Relaxed structures from a DFT study of the etch step (*C)3SiH + H2O(g) → (*C)2SiH(OH) + *CH (H2O breaking the Si-C back bond) on 4H-SiC(0001), with one H on each top Si atom

They can include metastable forms, forms that only their symmetry keeps from distorting, and reference structures, such as a clean host or a free molecule. Many lattices were held, and may come from another functional. Learned potentials proposed many of the starting structures, and made any amorphous part.

A slab (48 C, 26 H, 1 O and 48 Si atoms), relaxed in r2SCAN+rVV10 with the first 36 atoms held:
123
Lattice="10.6518 0 0 -5.3259 9.2248 0 0 0 25" pbc="T T F"
H 0 0 6
H 5.326 0 6
H 2.663 1.537 6
H 7.989 1.537 6
H 0 3.075 6
H 5.326 3.075 6
H -2.663 4.612 6
H 2.663 4.612 6
H 0 6.15 6
H 5.326 6.15 6
H -2.663 7.687 6
H 2.663 7.687 6
C 0 0 7.098
C 5.326 0 7.098
C 2.663 1.537 7.098
C 7.989 1.537 7.098
C 0 3.075 7.098
C 5.326 3.075 7.098
C -2.663 4.612 7.098
C 2.663 4.612 7.098
C 0 6.15 7.098
C 5.326 6.15 7.098
C -2.663 7.687 7.098
C 2.663 7.687 7.098
Si 3.551 0 7.729
Si 8.877 0 7.729
Si 0.888 1.537 7.729
Si 6.214 1.537 7.729
Si -1.775 3.075 7.729
Si 3.551 3.075 7.729
Si 0.888 4.612 7.729
Si 6.213 4.612 7.729
Si -1.775 6.15 7.729
Si 3.551 6.15 7.729
Si -4.438 7.687 7.729
Si 0.888 7.687 7.729
C 3.551 0 9.617
C 8.877 0 9.617
C 0.888 1.537 9.617
C 6.214 1.537 9.617
C -1.775 3.075 9.617
C 3.551 3.075 9.617
C 0.888 4.612 9.617
C 6.214 4.612 9.617
C -1.775 6.15 9.617
C 3.551 6.15 9.617
C -4.438 7.687 9.617
C 0.888 7.687 9.617
Si 0 0 10.247
Si 5.326 0 10.247
Si 2.663 1.537 10.247
Si 7.989 1.537 10.246
Si 0 3.075 10.247
Si 5.326 3.075 10.246
Si -2.663 4.612 10.247
Si 2.663 4.612 10.247
Si 0 6.15 10.247
Si 5.326 6.15 10.247
Si -2.663 7.687 10.246
Si 2.663 7.687 10.247
C 0 -0.001 12.131
C 5.326 -0.001 12.131
C 2.663 1.537 12.131
C 7.989 1.537 12.13
C 0 3.075 12.132
C 5.326 3.074 12.131
C -2.663 4.612 12.131
C 2.664 4.612 12.131
C 0 6.149 12.131
C 5.326 6.149 12.131
C -2.663 7.687 12.13
C 2.664 7.687 12.131
Si 1.776 -0.001 12.766
Si 7.101 -0.001 12.766
Si -0.887 1.536 12.765
Si 4.439 1.536 12.766
Si 1.776 3.075 12.765
Si 7.101 3.074 12.764
Si -0.888 4.613 12.766
Si 4.438 4.612 12.766
Si -3.55 6.15 12.765
Si 1.776 6.15 12.766
Si -0.888 7.687 12.766
Si 4.439 7.687 12.767
C 1.776 0 14.658
C -0.887 1.537 14.658
C 4.438 1.536 14.659
C 1.776 3.075 14.659
C 7.101 3.074 14.655
C -0.888 4.613 14.66
C 4.439 4.612 14.66
C -3.55 6.15 14.656
C 1.776 6.15 14.657
C -0.888 7.687 14.658
C 4.439 7.686 14.66
C 1.775 9.224 14.659
Si 2.663 1.536 15.275
Si 7.988 1.537 15.271
Si 0 3.075 15.266
Si 5.327 3.074 15.274
Si 2.663 4.614 15.275
Si 7.987 4.611 15.274
Si 5.329 6.149 15.277
Si 0.001 6.151 15.279
Si -2.662 7.686 15.278
Si 2.664 7.686 15.277
Si -5.324 9.223 15.276
Si 0 9.223 15.278
H 0.001 0.002 16.766
H 2.661 1.539 16.765
H 7.99 1.542 16.762
H 0.003 3.07 16.76
H 5.329 3.072 16.764
H 2.657 4.611 16.765
H 7.981 4.608 16.763
H 5.339 6.144 16.768
H 0.006 6.155 16.766
H -2.664 7.687 16.766
H 2.662 7.686 16.766
H -0.001 9.217 16.768
H -0.421 4.293 18.473
O -0.959 4.875 19.019
H -1.719 4.336 19.258

A slab (48 C, 26 H, 1 O and 48 Si atoms), relaxed in r2SCAN+rVV10 with the first 36 atoms held:
123
Lattice="10.6518 0 0 -5.3259 9.2248 0 0 0 25" pbc="T T F"
H 0 0 6
H 5.326 0 6
H 2.663 1.537 6
H 7.989 1.537 6
H 0 3.075 6
H 5.326 3.075 6
H -2.663 4.612 6
H 2.663 4.612 6
H 0 6.15 6
H 5.326 6.15 6
H -2.663 7.687 6
H 2.663 7.687 6
C 0 0 7.098
C 5.326 0 7.098
C 2.663 1.537 7.098
C 7.989 1.537 7.098
C 0 3.075 7.098
C 5.326 3.075 7.098
C -2.663 4.612 7.098
C 2.663 4.612 7.098
C 0 6.15 7.098
C 5.326 6.15 7.098
C -2.663 7.687 7.098
C 2.663 7.687 7.098
Si 3.551 0 7.729
Si 8.877 0 7.729
Si 0.888 1.537 7.729
Si 6.214 1.537 7.729
Si -1.775 3.075 7.729
Si 3.551 3.075 7.729
Si 0.888 4.612 7.729
Si 6.213 4.612 7.729
Si -1.775 6.15 7.729
Si 3.551 6.15 7.729
Si -4.438 7.687 7.729
Si 0.888 7.687 7.729
C 3.551 0 9.617
C 8.876 0 9.617
C 0.888 1.537 9.617
C 6.213 1.537 9.617
C -1.775 3.075 9.617
C 3.551 3.075 9.617
C 0.887 4.612 9.617
C 6.213 4.612 9.617
C -1.775 6.15 9.617
C 3.551 6.15 9.617
C -4.438 7.687 9.617
C 0.888 7.687 9.617
Si 0 0 10.247
Si 5.326 0 10.248
Si 2.663 1.537 10.247
Si 7.989 1.537 10.247
Si 0 3.075 10.246
Si 5.326 3.075 10.247
Si -2.663 4.612 10.247
Si 2.663 4.613 10.247
Si 0 6.15 10.247
Si 5.326 6.15 10.247
Si -2.663 7.687 10.247
Si 2.663 7.687 10.247
C 0 0 12.131
C 5.326 0 12.132
C 2.663 1.537 12.131
C 7.989 1.537 12.131
C 0 3.075 12.131
C 5.326 3.075 12.131
C -2.663 4.612 12.131
C 2.663 4.612 12.131
C 0 6.15 12.131
C 5.326 6.15 12.131
C -2.663 7.687 12.131
C 2.663 7.687 12.132
Si 1.775 0 12.766
Si 7.101 0 12.767
Si -0.888 1.537 12.764
Si 4.438 1.537 12.766
Si 1.776 3.075 12.764
Si 7.101 3.074 12.764
Si -0.888 4.613 12.764
Si 4.438 4.612 12.766
Si 1.775 6.15 12.766
Si -3.551 6.15 12.764
Si -0.887 7.687 12.767
Si 4.438 7.687 12.766
C 1.775 -0.001 14.658
C 7.102 0 14.66
C -0.888 1.536 14.657
C 4.438 1.538 14.659
C 1.776 3.075 14.657
C 7.101 3.075 14.658
C -0.887 4.612 14.657
C 4.438 4.612 14.658
C 1.775 6.15 14.659
C -3.55 6.15 14.658
C -0.887 7.687 14.659
C 4.439 7.687 14.659
Si 5.326 0 15.278
Si 2.663 1.537 15.275
Si 7.989 1.538 15.276
Si 0.001 3.074 15.266
Si 5.325 3.075 15.277
Si -2.663 4.613 15.264
Si 2.663 4.613 15.277
Si 5.326 6.149 15.276
Si 0 6.15 15.278
Si -2.662 7.688 15.277
Si 2.663 7.687 15.278
Si -5.326 9.224 15.276
H 0 0.003 16.766
H 5.325 0.001 16.767
H 2.66 1.539 16.765
H 7.993 1.545 16.767
H 0.001 3.074 16.758
H 5.329 3.075 16.766
H 2.661 4.61 16.766
H 7.984 4.615 16.757
H -0.004 6.143 16.768
H 5.328 6.149 16.766
H -2.663 7.685 16.767
H 2.664 7.687 16.767
H -1.633 4.112 18.434
H -0.56 3.283 19.116
O -1.278 3.895 19.302

A slab (48 C, 26 H, 1 O and 48 Si atoms), relaxed in r2SCAN+rVV10 with the first 36 atoms held:
123
Lattice="10.6518 0 0 -5.3259 9.2248 0 0 0 25" pbc="T T F"
H 0 0 6
H 5.326 0 6
H 2.663 1.537 6
H 7.989 1.537 6
H 0 3.075 6
H 5.326 3.075 6
H -2.663 4.612 6
H 2.663 4.612 6
H 0 6.15 6
H 5.326 6.15 6
H -2.663 7.687 6
H 2.663 7.687 6
C 0 0 7.098
C 5.326 0 7.098
C 2.663 1.537 7.098
C 7.989 1.537 7.098
C 0 3.075 7.098
C 5.326 3.075 7.098
C -2.663 4.612 7.098
C 2.663 4.612 7.098
C 0 6.15 7.098
C 5.326 6.15 7.098
C -2.663 7.687 7.098
C 2.663 7.687 7.098
Si 3.551 0 7.729
Si 8.877 0 7.729
Si 0.888 1.537 7.729
Si 6.214 1.537 7.729
Si -1.775 3.075 7.729
Si 3.551 3.075 7.729
Si 0.888 4.612 7.729
Si 6.213 4.612 7.729
Si -1.775 6.15 7.729
Si 3.551 6.15 7.729
Si -4.438 7.687 7.729
Si 0.888 7.687 7.729
C 3.551 0 9.617
C 8.876 0 9.617
C 0.887 1.537 9.617
C 6.213 1.537 9.617
C -1.776 3.075 9.617
C 3.55 3.075 9.617
C 0.887 4.612 9.617
C 6.213 4.612 9.617
C -1.775 6.15 9.617
C 3.55 6.15 9.617
C -4.438 7.687 9.617
C 0.888 7.687 9.617
Si 0 0 10.247
Si 5.326 0 10.247
Si 2.663 1.537 10.247
Si 7.989 1.537 10.247
Si 0 3.075 10.246
Si 5.326 3.075 10.247
Si -2.663 4.612 10.246
Si 2.663 4.612 10.247
Si 0 6.15 10.246
Si 5.326 6.15 10.247
Si -2.663 7.687 10.247
Si 2.663 7.687 10.247
C 0 0 12.131
C 5.326 0 12.131
C 2.663 1.537 12.131
C 7.989 1.537 12.131
C 0 3.075 12.131
C 5.325 3.075 12.131
C -2.663 4.612 12.13
C 2.663 4.612 12.131
C 0 6.15 12.131
C 5.325 6.15 12.131
C -2.663 7.687 12.131
C 2.663 7.687 12.131
Si 1.775 0 12.766
Si 7.101 0 12.767
Si -0.888 1.537 12.766
Si 4.438 1.537 12.766
Si 1.775 3.075 12.765
Si 7.101 3.074 12.764
Si -0.888 4.612 12.763
Si 4.438 4.612 12.766
Si 1.775 6.15 12.765
Si -3.551 6.15 12.764
Si -0.888 7.688 12.766
Si 4.438 7.687 12.766
C 1.775 -0.001 14.659
C 7.101 0 14.659
C -0.888 1.537 14.659
C 4.438 1.538 14.658
C 1.775 3.075 14.657
C 7.101 3.075 14.657
C -0.888 4.612 14.656
C 4.438 4.612 14.658
C 1.775 6.15 14.658
C -3.551 6.15 14.656
C -0.888 7.688 14.659
C 4.438 7.687 14.658
Si 0 -0.001 15.278
Si 5.326 0.001 15.277
Si 2.663 1.537 15.277
Si 7.989 1.538 15.276
Si 0 3.075 15.271
Si 5.325 3.075 15.275
Si 2.662 4.612 15.276
Si 7.987 4.613 15.266
Si 0 6.15 15.27
Si 5.325 6.149 15.275
Si -2.663 7.687 15.277
Si 2.663 7.688 15.277
H 0 0 16.767
H 5.326 0.001 16.767
H 2.662 1.538 16.766
H 7.988 1.543 16.766
H -0.002 3.079 16.763
H 5.331 3.076 16.765
H -2.664 4.614 16.757
H 2.661 4.612 16.766
H -0.002 6.146 16.763
H 5.33 6.148 16.765
H -2.662 7.682 16.767
H 2.663 7.687 16.767
H -0.859 4.657 18.46
H -2.198 4.324 19.09
O -1.291 4.553 19.313

A slab (48 C, 26 H, 1 O and 48 Si atoms), relaxed in r2SCAN+rVV10 with the first 36 atoms held:
123
Lattice="10.6518 0 0 -5.3259 9.2248 0 0 0 25" pbc="T T F"
H 0 0 6
H 5.326 0 6
H 2.663 1.537 6
H 7.989 1.537 6
H 0 3.075 6
H 5.326 3.075 6
H -2.663 4.612 6
H 2.663 4.612 6
H 0 6.15 6
H 5.326 6.15 6
H -2.663 7.687 6
H 2.663 7.687 6
C 0 0 7.098
C 5.326 0 7.098
C 2.663 1.537 7.098
C 7.989 1.537 7.098
C 0 3.075 7.098
C 5.326 3.075 7.098
C -2.663 4.612 7.098
C 2.663 4.612 7.098
C 0 6.15 7.098
C 5.326 6.15 7.098
C -2.663 7.687 7.098
C 2.663 7.687 7.098
Si 3.551 0 7.729
Si 8.877 0 7.729
Si 0.888 1.537 7.729
Si 6.214 1.537 7.729
Si -1.775 3.075 7.729
Si 3.551 3.075 7.729
Si 0.888 4.612 7.729
Si 6.213 4.612 7.729
Si -1.775 6.15 7.729
Si 3.551 6.15 7.729
Si -4.438 7.687 7.729
Si 0.888 7.687 7.729
C 8.873 0.008 9.618
C 0.889 1.534 9.604
C 6.21 1.539 9.621
C -1.778 3.078 9.622
C 3.554 3.074 9.619
C 0.89 4.612 9.611
C 6.216 4.612 9.627
C -1.778 6.147 9.622
C 3.554 6.151 9.619
C 0.889 7.691 9.604
C 6.21 7.685 9.621
C -1.779 9.216 9.618
Si -0.002 0.004 10.24
Si 2.661 1.532 10.237
Si 0.005 3.068 10.229
Si 2.666 4.612 10.243
Si 0.005 6.157 10.229
Si 2.661 7.692 10.237
Si -0.002 9.221 10.24
Si 7.982 1.546 10.258
Si 5.329 3.077 10.261
Si 7.987 4.612 10.27
Si 5.329 6.148 10.261
Si -2.67 7.678 10.258
C -0.004 0.008 12.119
C 2.659 1.527 12.112
C 0.013 3.06 12.098
C 2.663 4.612 12.126
C 0.013 6.164 12.098
C 2.659 7.698 12.112
C -0.004 9.217 12.118
C 7.975 1.554 12.153
C 5.329 3.078 12.153
C -2.649 4.612 12.178
C 5.329 6.147 12.153
C -2.677 7.671 12.153
Si 4.429 1.525 12.743
Si 1.782 3.065 12.745
Si -0.835 4.612 12.706
Si 1.782 6.159 12.744
Si 4.429 7.7 12.743
Si 7.092 0.006 12.763
Si 9.756 1.542 12.759
Si 7.098 3.093 12.836
Si 4.429 4.612 12.783
Si 7.097 6.132 12.836
Si -0.896 7.682 12.758
Si -3.56 9.219 12.763
C 4.394 1.493 14.609
C 1.789 3.055 14.635
C -0.697 4.612 14.564
C 1.79 6.17 14.635
C 4.394 7.731 14.609
C 7.072 0.012 14.654
C 9.739 1.552 14.654
C 4.405 4.612 14.682
C -0.913 7.672 14.654
C -3.58 9.212 14.654
C 7.033 3.071 14.761
H -1.759 4.616 14.76
C 7.033 6.153 14.761
Si 0.035 3.047 15.244
Si 0.036 6.177 15.242
Si 10.623 0.006 15.26
Si 2.646 1.511 15.254
Si 7.966 1.54 15.309
Si 5.216 3.01 15.299
Si 2.633 4.612 15.267
Si 5.216 6.214 15.299
Si -2.686 7.685 15.309
Si 2.646 7.714 15.254
Si -0.029 9.219 15.259
Si 7.321 4.612 15.824
H 5.286 0.011 16.749
H 2.662 1.523 16.744
H 0.04 3.079 16.736
H 6.132 4.61 16.704
H 0.038 6.143 16.735
H 2.662 7.701 16.744
H 5.286 9.213 16.749
H 8.008 1.467 16.795
H 5.062 2.847 16.767
H 2.585 4.612 16.756
H 5.062 6.376 16.767
H -2.643 7.757 16.795
H -1.315 4.638 16.98
O -2.272 4.613 17.069

A slab (48 C, 26 H, 1 O and 48 Si atoms), relaxed in r2SCAN+rVV10 with the first 36 atoms held:
123
Lattice="10.6518 0 0 -5.3259 9.2248 0 0 0 25" pbc="T T F"
H 0 0 6
H 5.326 0 6
H 2.663 1.537 6
H 7.989 1.537 6
H 0 3.075 6
H 5.326 3.075 6
H -2.663 4.612 6
H 2.663 4.612 6
H 0 6.15 6
H 5.326 6.15 6
H -2.663 7.687 6
H 2.663 7.687 6
C 0 0 7.098
C 5.326 0 7.098
C 2.663 1.537 7.098
C 7.989 1.537 7.098
C 0 3.075 7.098
C 5.326 3.075 7.098
C -2.663 4.612 7.098
C 2.663 4.612 7.098
C 0 6.15 7.098
C 5.326 6.15 7.098
C -2.663 7.687 7.098
C 2.663 7.687 7.098
Si 3.551 0 7.729
Si 8.876 0 7.729
Si 0.888 1.537 7.729
Si 6.214 1.537 7.729
Si -1.775 3.075 7.729
Si 3.551 3.075 7.729
Si 0.888 4.612 7.729
Si 6.214 4.612 7.729
Si -1.775 6.15 7.729
Si 3.551 6.15 7.729
Si -4.438 7.687 7.729
Si 0.888 7.687 7.729
C 8.873 0.008 9.619
C 0.89 1.534 9.604
C 6.211 1.539 9.621
C -1.777 3.077 9.622
C 3.554 3.073 9.619
C 0.89 4.612 9.611
C 6.217 4.612 9.627
C -1.777 6.147 9.622
C 3.554 6.151 9.619
C 0.89 7.69 9.604
C 6.211 7.686 9.621
C -1.778 9.216 9.619
Si -0.001 0.004 10.241
Si 2.661 1.532 10.237
Si 0.005 3.067 10.229
Si 2.665 4.612 10.243
Si 0.005 6.157 10.229
Si 2.661 7.692 10.237
Si -0.001 9.22 10.241
Si 7.983 1.546 10.258
Si 5.329 3.077 10.259
Si -2.662 4.612 10.269
Si 5.329 6.148 10.259
Si -2.669 7.678 10.258
C -0.004 0.009 12.12
C 2.659 1.526 12.112
C 0.014 3.06 12.097
C 2.663 4.612 12.125
C 0.015 6.165 12.097
C 2.659 7.698 12.112
C -0.004 9.216 12.12
C 7.976 1.553 12.153
C 5.329 3.077 12.151
C -2.645 4.612 12.178
C 5.329 6.147 12.152
C -2.675 7.671 12.153
Si 4.428 1.523 12.742
Si 1.782 3.065 12.746
Si -0.827 4.612 12.71
Si 1.782 6.159 12.747
Si 4.428 7.701 12.742
Si 7.092 0.006 12.763
Si 9.758 1.545 12.762
Si 7.098 3.093 12.829
Si 4.429 4.612 12.78
Si 7.098 6.132 12.829
Si -0.894 7.679 12.762
Si -3.56 9.219 12.763
C 4.392 1.491 14.609
C 1.788 3.055 14.633
C -0.69 4.612 14.565
C 1.788 6.169 14.633
C 4.392 7.733 14.609
C 7.071 0.013 14.655
C 9.739 1.556 14.657
H -1.754 4.612 14.743
C 4.407 4.612 14.682
C -0.913 7.668 14.657
C -3.581 9.212 14.655
C 7.03 3.071 14.755
C 7.03 6.154 14.755
Si 10.621 0.009 15.259
Si 2.643 1.514 15.252
Si 7.967 1.54 15.305
Si 5.213 3.008 15.29
Si 0.034 3.054 15.27
Si 2.63 4.612 15.264
Si 0.034 6.17 15.27
Si 5.213 6.217 15.29
Si -2.685 7.684 15.305
Si 2.643 7.71 15.253
Si -0.031 9.215 15.259
Si 7.333 4.612 15.792
H 5.284 0.014 16.749
H 2.663 1.523 16.743
H 6.191 4.612 16.742
H 2.663 7.701 16.743
H 5.285 9.21 16.749
H 7.999 1.477 16.794
H 5.071 2.856 16.762
H 0.079 3.043 16.753
H 2.591 4.612 16.753
H 0.079 6.182 16.753
H 5.071 6.368 16.762
H -2.652 7.748 16.794
O -2.092 4.614 16.905
H -2.41 4.609 17.813
